Relaxed structures: I4/mcm Fe2B(001) on Fm-3m TiC(100)

2 cells of Fe2B(001) on 5 of TiC(100), with [110] along [01-3]; the film is strained by −4.8% and −4.8% in the plane and +5.3% along its normal. The learned potential PET-MAD placed the film on the substrate, for up to three pairs of terminations. DFT then relaxed up to 6 Å on each side of the interface, with the rest of the substrate held and the rest of the film rigid, and the same atoms of each slab alone.

The interface (24 B, 30 C, 48 Fe and 30 Ti atoms), relaxed in r2SCAN+rVV10:
132
Lattice="3.0589 6.1178 0 -6.1178 3.0589 0 0 0 38.4" pbc="T T F"
C -0.001 0 6.57
C -3.06 3.059 6.57
C -0.001 3.059 6.57
C -3.06 6.118 6.57
C -0.001 6.118 6.57
Ti -1.531 1.53 6.671
Ti -4.59 4.589 6.671
Ti -1.531 4.589 6.671
Ti 1.528 4.589 6.671
Ti -1.531 7.648 6.671
C -1.531 1.529 8.743
C -4.59 4.588 8.743
C -1.531 4.588 8.743
C 1.528 4.588 8.743
C -1.531 7.647 8.743
Ti -0.001 0.002 8.76
Ti -3.06 3.061 8.76
Ti -0.001 3.061 8.76
Ti -3.06 6.12 8.76
Ti -0.001 6.12 8.76
Ti -1.531 1.532 10.904
C -3.059 3.058 10.896
C 0 3.058 10.896
Ti -4.589 4.591 10.904
Ti -1.531 4.591 10.904
Ti 1.528 4.591 10.904
C -3.059 6.117 10.896
C 0 6.117 10.896
C 3.059 6.117 10.896
Ti -1.53 7.65 10.904
Ti -3.056 3.063 13.035
Ti 0.002 3.056 13.035
Ti -3.06 6.119 13.033
Ti -0.004 6.122 13.035
Ti 3.055 6.116 13.035
C -1.53 1.53 13.072
C -4.585 4.59 13.086
C -1.531 4.594 13.086
C 1.529 4.585 13.086
C -1.535 7.648 13.086
Ti -1.531 1.53 15.139
Ti -4.577 4.574 15.149
Ti -1.515 4.601 15.149
Ti 1.513 4.577 15.149
Ti -1.542 7.663 15.149
C -3.056 3.068 15.228
C 0.007 3.056 15.228
C -0.009 6.123 15.228
C 3.054 6.111 15.228
C -3.06 6.119 15.308
Ti 0.017 2.914 17.284
Ti -2.914 3.079 17.284
Ti 2.911 6.1 17.284
Ti -0.02 6.265 17.284
Ti -3.06 6.119 17.388
C -1.531 1.53 17.614
C -4.595 4.502 17.86
C -1.444 4.584 17.86
C 1.441 4.595 17.86
C -1.526 7.735 17.86
B -4.59 3.06 18.699
B -0.001 4.589 18.699
Fe 0.155 1.308 19.602
Fe -3.217 1.753 19.601
Fe -1.308 3.216 19.601
Fe 1.38 3.295 19.603
Fe -3.295 4.441 19.603
Fe -1.382 5.883 19.603
Fe 1.305 5.963 19.601
Fe -2.825 7.796 19.603
B -4.59 3.06 20.569
B -0.002 4.589 20.569
B -1.531 1.53 20.872
B -3.061 6.119 20.878
Fe -0.208 0.237 21.798
Fe -2.855 2.823 21.798
Fe -0.238 2.854 21.798
Fe 1.726 4.347 21.821
Fe -4.348 4.787 21.821
Fe -1.729 4.831 21.821
Fe 0.235 6.324 21.798
Fe -1.774 7.45 21.821
B -1.531 1.53 22.815
B -3.061 6.119 22.827
B -4.59 3.06 23.027
B -0.002 4.589 23.027
Fe 0.227 1.277 24.012
Fe -3.29 1.784 24.012
Fe -1.278 3.289 24.012
Fe 1.293 3.305 24.019
Fe -3.307 4.354 24.019
Fe -1.297 5.873 24.019
Fe 1.274 5.889 24.012
Fe -2.815 7.883 24.019
B -1.531 1.53 25.108
B -4.59 3.06 25.108
B -0.002 4.589 25.108
B -3.061 6.119 25.108
Fe -0.256 0.258 26.22
Fe -2.807 2.803 26.22
Fe -0.259 2.806 26.22
Fe 1.781 4.332 26.22
Fe -4.333 4.843 26.22
Fe -1.785 4.846 26.22
Fe 0.255 6.372 26.22
Fe -1.788 7.394 26.22
B -1.531 1.53 27.333
B -4.59 3.06 27.333
B -0.002 4.589 27.333
B -3.061 6.119 27.333
Fe 0.252 1.273 28.445
Fe -3.315 1.787 28.445
Fe -1.274 3.313 28.445
Fe 1.274 3.317 28.445
Fe -3.318 4.335 28.445
Fe -1.278 5.861 28.445
Fe 1.27 5.865 28.445
Fe -2.804 7.902 28.445
B -1.531 1.53 29.557
B -4.59 3.06 29.557
B -0.002 4.589 29.557
B -3.061 6.119 29.557
Fe -0.256 0.258 30.67
Fe -2.807 2.803 30.67
Fe -0.259 2.806 30.67
Fe 1.781 4.332 30.67
Fe -4.333 4.843 30.67
Fe -1.785 4.846 30.67
Fe 0.255 6.372 30.67
Fe -1.788 7.394 30.67
B -1.531 1.53 31.782
B -3.061 6.119 31.782

The strained slab of I4/mcm Fe2B(001) alone (24 B and 48 Fe atoms), relaxed in r2SCAN+rVV10:
72
Lattice="3.0589 6.1178 0 -6.1178 3.0589 0 0 0 26.88" pbc="T T F"
B -4.588 3.061 7.16
B 0 4.59 7.16
Fe 0.175 1.272 7.925
Fe -3.234 1.791 7.925
Fe -1.27 3.236 7.925
Fe 1.355 3.32 7.925
Fe -3.318 4.415 7.924
Fe -1.354 5.86 7.925
Fe 1.27 5.945 7.924
Fe -2.799 7.824 7.925
B -4.588 3.061 8.96
B 0 4.59 8.96
B -1.529 1.531 9.158
B -3.059 6.12 9.158
Fe -0.22 0.244 10.146
Fe -2.838 2.818 10.146
Fe -0.242 2.841 10.146
Fe 1.75 4.348 10.146
Fe -4.346 4.811 10.146
Fe -1.75 4.833 10.146
Fe 0.243 6.34 10.146
Fe -1.772 7.429 10.146
B -1.529 1.531 11.158
B -3.059 6.12 11.158
B -4.588 3.061 11.323
B 0 4.59 11.323
Fe 0.239 1.279 12.345
Fe -3.297 1.784 12.345
Fe -1.277 3.299 12.345
Fe 1.291 3.313 12.345
Fe -3.311 4.352 12.345
Fe -1.291 5.867 12.345
Fe 1.277 5.881 12.345
Fe -2.806 7.888 12.345
B -1.529 1.531 13.44
B -4.588 3.061 13.44
B 0 4.59 13.44
B -3.059 6.12 13.44
Fe -0.254 0.259 14.552
Fe -2.805 2.804 14.552
Fe -0.257 2.807 14.552
Fe 1.784 4.333 14.552
Fe -4.331 4.844 14.552
Fe -1.783 4.847 14.552
Fe 0.257 6.373 14.552
Fe -1.786 7.395 14.552
B -1.529 1.531 15.665
B -4.588 3.061 15.665
B 0 4.59 15.665
B -3.059 6.12 15.665
Fe 0.254 1.274 16.777
Fe -3.312 1.788 16.777
Fe -1.272 3.314 16.777
Fe 1.276 3.318 16.777
Fe -3.316 4.336 16.777
Fe -1.275 5.863 16.777
Fe 1.273 5.866 16.777
Fe -2.802 7.903 16.777
B -1.529 1.531 17.889
B -4.588 3.061 17.889
B 0 4.59 17.889
B -3.059 6.12 17.889
Fe -0.254 0.259 19.002
Fe -2.805 2.804 19.002
Fe -0.257 2.807 19.002
Fe 1.784 4.333 19.002
Fe -4.331 4.844 19.002
Fe -1.783 4.847 19.002
Fe 0.257 6.373 19.002
Fe -1.786 7.395 19.002
B -1.529 1.531 20.114
B -3.059 6.12 20.114

The interface (24 B, 30 C, 48 Fe and 30 Ti atoms), relaxed in r2SCAN+rVV10:
132
Lattice="3.0589 6.1178 0 -6.1178 3.0589 0 0 0 38.4" pbc="T T F"
C -0.001 0 6.667
C -3.06 3.059 6.667
C -0.001 3.059 6.667
C -3.06 6.118 6.667
C -0.001 6.118 6.667
Ti -1.531 1.53 6.768
Ti -4.59 4.589 6.768
Ti -1.531 4.589 6.768
Ti 1.528 4.589 6.768
Ti -1.531 7.648 6.768
C -1.531 1.529 8.841
C -4.59 4.588 8.841
C -1.531 4.588 8.841
C 1.528 4.588 8.841
C -1.531 7.647 8.841
Ti -0.001 0.002 8.857
Ti -3.06 3.061 8.857
Ti -0.001 3.061 8.857
Ti -3.06 6.12 8.857
Ti -0.001 6.12 8.857
Ti -1.531 1.532 11.002
C -3.059 3.058 10.994
C 0 3.058 10.994
Ti -4.589 4.591 11.002
Ti -1.531 4.591 11.002
Ti 1.528 4.591 11.002
C -3.059 6.117 10.994
C 0 6.117 10.994
C 3.059 6.117 10.994
Ti -1.53 7.65 11.002
Ti -3.063 3.063 13.13
Ti 0.004 3.064 13.13
Ti -3.059 6.119 13.136
Ti -0.004 6.114 13.13
Ti -3.055 9.174 13.13
C -1.53 1.53 13.173
C -4.588 4.589 13.176
C -1.529 4.59 13.176
C 1.529 4.588 13.176
C -1.53 7.648 13.176
Ti -1.529 1.53 15.224
C -0.004 0.007 15.324
C -3.055 3.053 15.325
C -0.006 3.055 15.325
Ti -4.592 4.593 15.266
Ti -1.533 4.585 15.266
Ti 1.534 4.593 15.266
C -3.059 6.118 15.34
C 0.007 6.122 15.324
Ti -1.525 7.644 15.266
Ti -6.106 3.058 17.366
Ti -3.07 3.06 17.367
Ti 0.001 3.071 17.366
Ti -3.058 6.118 17.385
Ti 0 6.107 17.366
C -4.591 4.603 17.723
C -1.543 4.585 17.723
C 1.545 4.593 17.722
C -1.525 7.633 17.722
C -1.529 1.53 17.93
Fe 1.335 3.461 19.549
Fe -3.458 4.392 19.549
Fe -2.653 7.845 19.55
Fe 0.201 1.337 19.558
Fe -3.254 1.721 19.558
Fe -1.335 3.257 19.558
Fe -1.33 5.715 19.55
Fe 1.34 5.919 19.558
B -4.585 3.059 20.649
B 0.003 4.588 20.649
B -3.056 6.118 20.714
B -1.526 1.529 20.79
Fe -0.226 0.246 21.751
Fe -2.826 2.812 21.751
Fe -0.243 2.829 21.751
Fe 1.785 4.339 21.771
Fe -4.336 4.841 21.771
Fe -1.779 4.838 21.771
Fe 0.25 6.347 21.751
Fe -1.776 7.395 21.771
B -1.526 1.529 22.787
B -3.056 6.118 22.834
B -4.585 3.059 22.878
B 0.003 4.588 22.878
Fe 0.244 1.268 23.956
Fe -3.296 1.79 23.956
Fe -1.265 3.299 23.956
Fe 1.284 3.316 23.964
Fe -3.313 4.34 23.964
Fe -1.278 5.86 23.964
Fe 1.272 5.877 23.956
Fe -2.798 7.896 23.964
B -1.526 1.529 25.06
B -4.585 3.059 25.06
B 0.003 4.588 25.06
B -3.055 6.118 25.06
Fe -0.25 0.257 26.173
Fe -2.802 2.802 26.173
Fe -0.254 2.805 26.173
Fe 1.787 4.331 26.173
Fe -4.328 4.842 26.173
Fe -1.78 4.845 26.173
Fe 0.26 6.372 26.173
Fe -1.783 7.393 26.173
B -1.526 1.529 27.285
B -4.585 3.059 27.285
B 0.003 4.588 27.285
B -3.055 6.118 27.285
Fe 0.257 1.272 28.397
Fe -3.309 1.786 28.397
Fe -1.269 3.313 28.397
Fe 1.279 3.316 28.397
Fe -3.313 4.334 28.397
Fe -1.272 5.861 28.397
Fe 1.276 5.864 28.397
Fe -2.798 7.901 28.397
B -1.526 1.529 29.509
B -4.585 3.059 29.509
B 0.003 4.588 29.509
B -3.055 6.118 29.509
Fe -0.25 0.257 30.622
Fe -2.802 2.802 30.622
Fe -0.254 2.805 30.622
Fe 1.787 4.331 30.622
Fe -4.328 4.842 30.622
Fe -1.78 4.845 30.622
Fe 0.26 6.372 30.622
Fe -1.783 7.393 30.622
B -1.526 1.529 31.734
B -4.585 3.059 31.734
B 0.003 4.588 31.734
B -3.055 6.118 31.734

The strained slab of I4/mcm Fe2B(001) alone (24 B and 48 Fe atoms), relaxed in r2SCAN+rVV10:
72
Lattice="3.0589 6.1178 0 -6.1178 3.0589 0 0 0 25.6" pbc="T T F"
Fe 0.223 1.202 6.748
Fe -3.276 1.858 6.748
Fe -1.198 3.279 6.747
Fe 1.313 3.387 6.748
Fe -3.384 4.369 6.748
Fe -1.307 5.79 6.748
Fe 1.204 5.899 6.748
Fe -2.728 7.867 6.747
B -1.526 1.53 7.889
B -4.585 3.059 7.892
B 0.003 4.589 7.892
B -3.056 6.118 7.889
Fe -0.251 0.258 8.959
Fe -2.802 2.802 8.959
Fe -0.254 2.805 8.959
Fe 1.787 4.331 8.959
Fe -4.328 4.843 8.959
Fe -1.781 4.846 8.959
Fe 0.261 6.373 8.959
Fe -1.784 7.394 8.959
B -1.526 1.53 10.044
B -4.585 3.059 10.042
B 0.003 4.589 10.042
B -3.056 6.118 10.044
Fe 0.255 1.27 11.148
Fe -3.308 1.79 11.148
Fe -1.266 3.312 11.148
Fe 1.28 3.32 11.148
Fe -3.316 4.337 11.148
Fe -1.274 5.858 11.148
Fe 1.272 5.866 11.148
Fe -2.795 7.9 11.148
B -1.526 1.53 12.244
B -4.585 3.059 12.244
B 0.003 4.589 12.244
B -3.056 6.118 12.244
Fe -0.251 0.258 13.356
Fe -2.802 2.802 13.356
Fe -0.254 2.806 13.356
Fe 1.786 4.332 13.356
Fe -4.328 4.843 13.356
Fe -1.78 4.846 13.356
Fe 0.26 6.372 13.356
Fe -1.784 7.394 13.356
B -1.526 1.53 14.469
B -4.585 3.059 14.469
B 0.003 4.589 14.469
B -3.056 6.118 14.469
Fe 0.257 1.273 15.581
Fe -3.31 1.787 15.581
Fe -1.269 3.313 15.581
Fe 1.279 3.317 15.581
Fe -3.313 4.335 15.581
Fe -1.273 5.861 15.581
Fe 1.275 5.864 15.581
Fe -2.799 7.902 15.581
B -1.526 1.53 16.693
B -4.585 3.059 16.693
B 0.003 4.589 16.693
B -3.056 6.118 16.693
Fe -0.251 0.258 17.805
Fe -2.802 2.802 17.805
Fe -0.254 2.806 17.805
Fe 1.786 4.332 17.805
Fe -4.328 4.843 17.805
Fe -1.78 4.846 17.805
Fe 0.26 6.372 17.805
Fe -1.784 7.394 17.805
B -1.526 1.53 18.918
B -4.585 3.059 18.918
B 0.003 4.589 18.918
B -3.056 6.118 18.918
